Relaxed structures: P42/mnm CoGa3(100) on P63/mmc Mg(10-11)

2 cells of CoGa3(100) on 4 of Mg(10-11), with [001] along [1-210]; the film is strained by −1.1% and −4.2% in the plane and +2.2% along its normal. The learned potential PET-MAD placed the film on the substrate, for up to three pairs of terminations. DFT then relaxed up to 6 Å on each side of the interface, with the rest of the substrate held and the rest of the film rigid, and the same atoms of each slab alone.

The interface (16 Co, 48 Ga and 40 Mg atoms), relaxed in r2SCAN+rVV10:
104
Lattice="-6.2835 0 0 0 -11.8023 0 0 0 38.4" pbc="T T F"
Mg -6.28 -10.304 7.66
Mg -3.138 -10.304 7.66
Mg -4.709 -4.403 7.66
Mg -1.567 -4.403 7.66
Mg -6.28 -7.115 8.006
Mg -3.138 -7.115 8.006
Mg -4.709 -1.214 8.006
Mg -1.567 -1.214 8.006
Mg -4.709 -8.97 10.043
Mg -1.567 -8.97 10.043
Mg -6.28 -3.069 10.043
Mg -3.138 -3.069 10.043
Mg -6.282 -11.716 10.464
Mg -3.141 -11.716 10.464
Mg -4.712 -5.814 10.464
Mg -1.57 -5.814 10.464
Mg -3.142 -7.667 12.471
Mg 0 -7.667 12.471
Mg -4.713 -1.766 12.471
Mg -1.571 -1.766 12.471
Mg -4.713 -10.408 12.873
Mg -1.571 -10.408 12.873
Mg -3.142 -4.507 12.873
Mg 0 -4.507 12.873
Mg -4.713 -6.404 14.789
Mg -1.572 -6.424 14.828
Mg -3.12 -0.425 14.979
Mg -0.024 -0.425 14.979
Mg -4.715 -3.107 15.214
Mg -1.573 -3.111 15.248
Mg -3.135 -9.136 15.334
Mg -0.01 -9.136 15.334
Mg -3.122 -5.038 17.023
Mg -0.025 -5.039 17.021
Mg -4.716 -11.006 17.401
Mg -1.574 -10.992 17.621
Mg -4.715 -7.565 17.624
Mg -1.573 -7.69 17.683
Mg -6.279 -1.943 17.832
Mg -3.154 -1.944 17.833
Ga -4.72 -4.086 19.084
Ga -1.573 -3.898 19.097
Ga -6.073 -9.359 19.233
Ga -3.36 -9.359 19.231
Ga -3.056 -6.038 19.924
Ga -0.093 -6.041 19.927
Ga -6.198 -0.087 19.944
Ga -3.238 -0.087 19.943
Co -1.576 -1.742 20.09
Co -1.576 -7.861 20.224
Ga -6.244 -3.045 21.22
Ga -3.191 -3.047 21.217
Co -4.718 -4.88 21.34
Co -4.719 -10.688 21.366
Ga -2.972 -9.027 21.672
Ga -0.182 -9.027 21.674
Ga -4.715 -6.959 22.201
Ga -4.715 -0.995 22.224
Ga -1.579 -0.887 22.231
Ga -1.58 -6.762 22.26
Co -4.717 -8.932 23.348
Ga -6.218 -4.838 23.256
Ga -3.217 -4.836 23.255
Co -4.717 -3.031 23.261
Ga -6.16 -10.844 23.371
Ga -3.275 -10.842 23.371
Ga -0.061 -7.76 24.49
Ga -3.109 -7.747 24.506
Co -1.577 -5.959 24.454
Ga -3.105 -1.891 24.477
Ga -0.063 -1.903 24.461
Co -1.577 -0.113 24.49
Ga -4.717 -9.825 25.468
Ga -1.576 -9.828 25.469
Ga -4.717 -3.924 25.468
Ga -1.576 -3.926 25.469
Co -1.577 -7.781 26.44
Ga -3.093 -5.959 26.446
Ga -0.036 -5.979 26.42
Co -1.577 -1.88 26.44
Ga -3.093 -0.058 26.446
Ga -0.036 -0.078 26.42
Co -4.722 -10.702 27.592
Co -4.722 -4.801 27.592
Ga -3.142 -8.982 27.691
Ga -0.008 -8.976 27.694
Ga -3.142 -3.081 27.691
Ga -0.008 -3.074 27.694
Ga -1.569 -6.749 28.552
Ga -1.569 -0.848 28.552
Ga -4.715 -6.787 28.652
Ga -4.715 -0.885 28.652
Co -4.711 -8.909 29.52
Co -4.711 -3.008 29.52
Ga -6.209 -10.609 30.064
Ga -3.219 -10.608 30.073
Ga -6.209 -4.708 30.064
Ga -3.219 -4.707 30.073
Co -1.571 -6.182 30.687
Co -1.571 -0.28 30.687
Ga -6.283 -7.8 30.794
Ga -3.141 -7.803 30.791
Ga -6.283 -1.899 30.794
Ga -3.141 -1.902 30.791

The strained slab of P42/mnm CoGa3(100) alone (16 Co and 48 Ga atoms), relaxed in r2SCAN+rVV10:
64
Lattice="-6.2835 0 0 0 -11.8023 0 0 0 25.6" pbc="T T F"
Ga -4.793 -4.187 6.669
Ga -5.999 -7.917 6.854
Ga -3.506 -7.873 6.881
Ga -1.357 -3.527 6.955
Ga -2.888 -5.575 7.943
Co -1.593 -7.674 8.117
Ga -0.264 -5.669 8.096
Ga -3.16 -0.084 8.151
Ga 0 -0.054 8.162
Co -1.561 -1.659 8.252
Ga -3.28 -3.01 9.03
Ga -3.088 -9.157 9.162
Ga -0.062 -9.135 9.189
Ga -6.145 -2.969 9.179
Co -4.716 -10.802 9.443
Co -4.717 -4.836 9.357
Ga -4.686 -7.023 9.999
Ga -1.61 -6.95 10.302
Ga -1.592 -1.012 10.391
Ga -4.686 -0.997 10.454
Ga -6.213 -4.898 11.235
Ga -3.206 -4.856 11.217
Ga -6.27 -10.707 11.313
Ga -3.157 -10.683 11.312
Co -4.725 -8.927 11.299
Co -4.728 -3.073 11.316
Co -1.586 -5.979 12.449
Ga -3.136 -7.76 12.487
Ga -0.051 -7.773 12.46
Ga -3.104 -1.913 12.521
Ga -0.069 -1.918 12.507
Co -1.581 -0.097 12.523
Ga -4.722 -9.83 13.469
Ga -1.58 -9.833 13.47
Ga -4.722 -3.928 13.469
Ga -1.58 -3.931 13.47
Co -1.581 -7.786 14.441
Ga -3.097 -5.964 14.446
Ga -0.041 -5.984 14.421
Co -1.581 -1.885 14.441
Ga -3.097 -0.062 14.446
Ga -0.041 -0.083 14.421
Co -4.726 -10.707 15.593
Co -4.726 -4.806 15.593
Ga -3.147 -8.987 15.691
Ga -0.012 -8.98 15.694
Ga -3.147 -3.086 15.691
Ga -0.012 -3.079 15.694
Ga -1.573 -6.754 16.552
Ga -1.573 -0.853 16.552
Ga -4.72 -6.791 16.652
Ga -4.72 -0.89 16.652
Co -4.716 -8.914 17.521
Co -4.716 -3.013 17.521
Ga -6.214 -10.614 18.065
Ga -3.223 -10.613 18.074
Ga -6.214 -4.713 18.065
Ga -3.223 -4.712 18.074
Co -1.576 -6.186 18.687
Co -1.576 -0.285 18.687
Ga -3.146 -7.808 18.792
Ga -0.004 -7.805 18.795
Ga -3.146 -1.907 18.792
Ga -0.004 -1.903 18.795

The interface (16 Co, 48 Ga and 40 Mg atoms), relaxed in r2SCAN+rVV10:
104
Lattice="-6.2835 0 0 0 -11.8023 0 0 0 38.4" pbc="T T F"
Mg -6.28 -10.304 7.426
Mg -3.138 -10.304 7.426
Mg -4.709 -4.403 7.426
Mg -1.567 -4.403 7.426
Mg -6.28 -7.115 7.772
Mg -3.138 -7.115 7.772
Mg -4.709 -1.214 7.772
Mg -1.567 -1.214 7.772
Mg -4.709 -8.97 9.809
Mg -1.567 -8.97 9.809
Mg -6.28 -3.069 9.809
Mg -3.138 -3.069 9.809
Mg -6.282 -11.716 10.229
Mg -3.141 -11.716 10.229
Mg -4.712 -5.814 10.229
Mg -1.57 -5.814 10.229
Mg -3.142 -7.667 12.236
Mg 0 -7.667 12.236
Mg -4.713 -1.766 12.236
Mg -1.571 -1.766 12.236
Mg -4.713 -10.408 12.639
Mg -1.571 -10.408 12.639
Mg -3.142 -4.507 12.639
Mg 0 -4.507 12.639
Mg -4.793 -6.359 14.623
Mg -6.198 -0.459 14.626
Mg -1.695 -6.397 14.704
Mg -3.012 -0.497 14.706
Mg -3.214 -9.074 15.031
Mg -0.098 -9.073 15.048
Mg -4.608 -3.173 15.045
Mg -1.491 -3.175 15.031
Mg -4.507 -10.934 16.877
Mg -0.194 -5.036 16.876
Mg -1.3 -11.066 17.159
Mg -3.4 -5.163 17.155
Mg -2.094 -7.946 17.627
Mg -5.22 -7.664 17.582
Mg -2.6 -2.044 17.627
Mg -5.755 -1.765 17.582
Co -5.534 -11.356 19.16
Ga -3.851 -9.729 19.191
Co -5.439 -5.451 19.157
Ga -0.84 -3.826 19.186
Ga -0.556 -9.508 19.307
Ga -4.128 -3.611 19.315
Ga -3.764 -6.767 19.98
Ga -0.834 -6.739 20.048
Ga -0.921 -0.869 19.985
Ga -3.85 -0.835 20.049
Co -2.313 -8.506 20.406
Co -2.374 -2.605 20.409
Ga -2.303 -10.595 21.285
Ga -2.371 -4.694 21.287
Ga -5.494 -10.758 21.377
Ga -5.499 -4.854 21.375
Ga -3.891 -8.47 22.225
Ga -0.786 -2.572 22.223
Ga -0.78 -8.471 22.259
Co -2.333 -6.712 22.283
Ga -3.895 -2.568 22.266
Co -2.332 -0.81 22.283
Ga -3.94 -11.449 23.482
Ga -0.755 -11.432 23.52
Co -5.469 -9.636 23.453
Ga -3.951 -5.554 23.484
Ga -0.765 -5.526 23.517
Co -5.493 -3.736 23.453
Ga -2.327 -7.573 24.449
Ga -2.327 -1.672 24.449
Ga -5.469 -7.576 24.451
Ga -5.469 -1.675 24.451
Co -5.487 -11.426 25.438
Ga -3.927 -9.659 25.401
Ga -0.693 -9.594 25.424
Co -5.487 -5.525 25.438
Ga -3.927 -3.758 25.401
Ga -0.693 -3.692 25.424
Co -2.344 -8.462 26.595
Co -2.344 -2.561 26.595
Ga -3.856 -6.66 26.651
Ga -0.775 -6.718 26.675
Ga -3.856 -0.759 26.651
Ga -0.775 -0.817 26.675
Ga -5.489 -10.521 27.573
Ga -2.292 -10.487 27.616
Ga -5.489 -4.62 27.573
Ga -2.292 -4.586 27.616
Co -2.33 -6.64 28.547
Co -2.33 -0.739 28.547
Ga -3.813 -8.476 28.639
Ga -3.813 -2.575 28.639
Ga -0.85 -8.419 28.823
Ga -0.85 -2.518 28.823
Co -5.469 -9.718 29.668
Co -5.469 -3.817 29.668
Ga -3.956 -11.421 29.888
Ga -0.744 -11.397 29.892
Ga -3.956 -5.519 29.888
Ga -0.744 -5.496 29.892
Ga -5.046 -7.885 31.007
Ga -2.361 -7.568 31.018
Ga -5.046 -1.984 31.007
Ga -2.361 -1.667 31.018

The strained slab of P42/mnm CoGa3(100) alone (16 Co and 48 Ga atoms), relaxed in r2SCAN+rVV10:
64
Lattice="-6.2835 0 0 0 -11.8023 0 0 0 25.6" pbc="T T F"
Ga -3.919 -9.696 6.865
Ga -0.767 -9.693 6.854
Ga -3.92 -3.795 6.864
Ga -0.768 -3.793 6.855
Co -5.485 -11.316 6.959
Co -5.485 -5.415 6.959
Ga -3.83 -6.857 7.618
Ga -0.854 -6.858 7.621
Ga -3.83 -0.955 7.619
Ga -0.853 -0.958 7.619
Co -2.343 -8.575 8.097
Co -2.343 -2.673 8.097
Ga -2.332 -10.673 8.999
Ga -2.335 -4.771 8.999
Ga -5.503 -10.787 9.127
Ga -5.503 -4.886 9.127
Ga -3.888 -8.517 9.962
Ga -0.788 -8.517 9.958
Co -2.333 -6.773 10.006
Ga -3.888 -2.616 9.962
Ga -0.788 -2.616 9.958
Co -2.333 -0.871 10.006
Ga -3.945 -11.501 11.206
Ga -0.763 -11.479 11.244
Co -5.482 -9.677 11.192
Ga -3.945 -5.6 11.206
Ga -0.763 -5.577 11.244
Co -5.482 -3.776 11.192
Ga -5.473 -7.622 12.179
Ga -2.33 -7.619 12.178
Ga -5.473 -1.721 12.179
Ga -2.33 -1.718 12.178
Ga -3.931 -9.705 13.129
Ga -3.931 -3.804 13.129
Co -5.49 -11.472 13.166
Ga -0.696 -9.639 13.153
Co -5.49 -5.571 13.166
Ga -0.696 -3.738 13.153
Co -2.348 -8.508 14.323
Co -2.348 -2.607 14.323
Ga -0.779 -6.764 14.404
Ga -3.859 -6.706 14.38
Ga -0.779 -0.863 14.404
Ga -3.859 -0.805 14.38
Ga -5.493 -10.567 15.302
Ga -2.296 -10.533 15.344
Ga -5.493 -4.666 15.302
Ga -2.296 -4.632 15.344
Co -2.333 -6.686 16.275
Co -2.333 -0.785 16.275
Ga -3.817 -8.522 16.368
Ga -3.817 -2.62 16.368
Ga -0.854 -8.465 16.552
Ga -0.854 -2.564 16.552
Co -5.473 -9.764 17.396
Co -5.473 -3.862 17.396
Ga -3.959 -11.466 17.616
Ga -0.747 -11.443 17.62
Ga -3.959 -5.565 17.616
Ga -0.747 -5.542 17.62
Ga -5.049 -7.931 18.736
Ga -2.364 -7.614 18.747
Ga -5.049 -2.03 18.736
Ga -2.364 -1.713 18.747

The interface (16 Co, 48 Ga and 40 Mg atoms), relaxed in r2SCAN+rVV10:
104
Lattice="-6.2835 0 0 0 -11.8023 0 0 0 38.4" pbc="T T F"
Mg -6.28 -10.304 7.269
Mg -3.138 -10.304 7.269
Mg -4.709 -4.403 7.269
Mg -1.567 -4.403 7.269
Mg -6.28 -7.115 7.615
Mg -3.138 -7.115 7.615
Mg -4.709 -1.214 7.615
Mg -1.567 -1.214 7.615
Mg -4.709 -8.97 9.652
Mg -1.567 -8.97 9.652
Mg -6.28 -3.069 9.652
Mg -3.138 -3.069 9.652
Mg -6.282 -11.716 10.073
Mg -3.141 -11.716 10.073
Mg -4.712 -5.814 10.073
Mg -1.57 -5.814 10.073
Mg -3.142 -7.667 12.08
Mg 0 -7.667 12.08
Mg -4.713 -1.766 12.08
Mg -1.571 -1.766 12.08
Mg -4.713 -10.408 12.482
Mg -1.571 -10.408 12.482
Mg -3.142 -4.507 12.482
Mg 0 -4.507 12.482
Mg -1.551 -6.334 14.494
Mg -3.163 -0.431 14.492
Mg -4.641 -6.372 14.69
Mg -0.074 -0.471 14.688
Mg -6.277 -9.088 14.841
Mg -4.721 -3.186 14.84
Mg -3.144 -9.118 14.891
Mg -1.57 -3.217 14.891
Mg -4.586 -11.015 16.937
Mg -0.132 -5.117 16.94
Mg -1.268 -10.43 17.256
Mg -2.319 -7.404 17.273
Mg -3.452 -4.528 17.254
Mg -2.406 -1.502 17.268
Mg -5.503 -8.143 17.66
Mg -5.504 -2.239 17.656
Ga -3.308 -9.368 18.835
Ga -1.416 -3.464 18.831
Co -5.43 -10.416 19.389
Ga -0.836 -6.308 19.367
Ga -3.989 -6.225 19.37
Co -5.58 -4.511 19.391
Ga -3.887 -0.405 19.365
Ga -0.738 -0.329 19.37
Ga -0.951 -9.142 20.131
Ga -3.776 -3.237 20.125
Co -2.473 -7.436 20.643
Co -2.256 -1.534 20.645
Ga -4.494 -8.907 21.015
Ga -0.241 -3.012 21.018
Ga -2.409 -11.167 21.448
Ga -2.314 -5.266 21.447
Ga -5.487 -11.322 21.538
Ga -5.523 -5.418 21.54
Ga -0.611 -7.613 22.357
Ga -4.107 -1.71 22.36
Co -2.375 -9.181 22.573
Co -2.343 -3.281 22.574
Ga -3.7 -7.215 22.694
Ga -1.022 -1.313 22.694
Ga -3.966 -10.37 23.717
Ga -0.719 -10.316 23.705
Ga -0.771 -4.482 23.733
Ga -4.015 -4.406 23.692
Co -5.513 -6.232 23.756
Co -5.493 -0.331 23.755
Ga -5.502 -8.293 24.727
Ga -2.36 -8.296 24.726
Ga -5.502 -2.392 24.727
Ga -2.36 -2.395 24.726
Co -5.503 -10.345 25.686
Ga -0.731 -6.266 25.7
Ga -3.968 -6.246 25.677
Co -5.503 -4.444 25.686
Ga -0.731 -0.365 25.7
Ga -3.968 -0.345 25.677
Ga -3.922 -9.169 26.93
Ga -0.799 -9.164 26.926
Co -2.364 -7.412 26.872
Ga -3.922 -3.268 26.93
Ga -0.799 -3.263 26.926
Co -2.364 -1.511 26.872
Ga -5.497 -11.313 27.82
Ga -5.497 -5.412 27.82
Ga -2.358 -11.291 27.87
Ga -2.358 -5.39 27.87
Co -2.357 -9.233 28.772
Co -2.357 -3.331 28.772
Ga -3.783 -7.428 29.106
Ga -0.932 -7.433 29.118
Ga -3.783 -1.527 29.106
Ga -0.932 -1.532 29.118
Co -5.499 -6.13 29.952
Co -5.499 -0.229 29.952
Ga -3.961 -10.303 30.098
Ga -0.752 -10.299 30.092
Ga -3.961 -4.402 30.098
Ga -0.752 -4.398 30.092
Ga -5.486 -8.118 31.124
Ga -5.486 -2.217 31.124

The strained slab of P42/mnm CoGa3(100) alone (16 Co and 48 Ga atoms), relaxed in r2SCAN+rVV10:
64
Lattice="-6.2835 0 0 0 -11.8023 0 0 0 25.92" pbc="T T F"
Ga -6.057 -8.611 6.477
Ga -4.944 -2.709 6.475
Ga -0.67 -6.335 7.525
Ga -4.056 -0.434 7.523
Ga -3.909 -6.175 7.72
Ga -0.822 -0.273 7.717
Co -5.533 -10.446 7.75
Co -5.478 -4.541 7.751
Ga -3.804 -9.047 8.281
Ga -0.923 -3.141 8.275
Ga -0.959 -9.236 8.754
Ga -3.77 -3.334 8.758
Co -2.343 -7.364 8.894
Co -2.385 -1.464 8.895
Ga -2.545 -11.2 9.787
Ga -2.18 -5.297 9.784
Ga -5.467 -11.131 9.893
Ga -5.554 -5.223 9.895
Ga -3.905 -7.432 10.716
Ga -0.822 -1.533 10.716
Co -2.362 -9.198 10.816
Ga -0.833 -7.433 10.799
Co -2.364 -3.297 10.816
Ga -3.893 -1.53 10.802
Ga -3.966 -10.374 12.031
Ga -0.796 -10.419 12.02
Co -5.494 -6.299 11.983
Ga -3.945 -4.506 12.007
Ga -0.776 -4.485 12.045
Co -5.52 -0.398 11.984
Ga -5.505 -8.345 12.984
Ga -2.363 -8.348 12.983
Ga -5.505 -2.444 12.984
Ga -2.363 -2.447 12.983
Co -5.506 -10.397 13.943
Ga -3.971 -6.298 13.934
Co -5.506 -4.496 13.943
Ga -3.971 -0.397 13.934
Ga -0.734 -6.318 13.957
Ga -0.734 -0.416 13.957
Co -2.367 -7.463 15.128
Co -2.367 -1.562 15.128
Ga -3.925 -9.221 15.187
Ga -0.802 -9.215 15.183
Ga -3.925 -3.32 15.187
Ga -0.802 -3.314 15.183
Ga -5.5 -11.364 16.077
Ga -2.361 -11.342 16.126
Ga -5.5 -5.463 16.077
Ga -2.361 -5.441 16.126
Co -2.36 -9.284 17.029
Co -2.36 -3.383 17.029
Ga -3.786 -7.48 17.363
Ga -0.935 -7.484 17.375
Ga -3.786 -1.579 17.363
Ga -0.935 -1.583 17.375
Co -5.502 -6.182 18.209
Co -5.502 -0.281 18.209
Ga -0.755 -10.351 18.349
Ga -0.755 -4.449 18.349
Ga -3.964 -10.355 18.355
Ga -3.964 -4.454 18.355
Ga -5.489 -8.17 19.381
Ga -5.489 -2.269 19.381
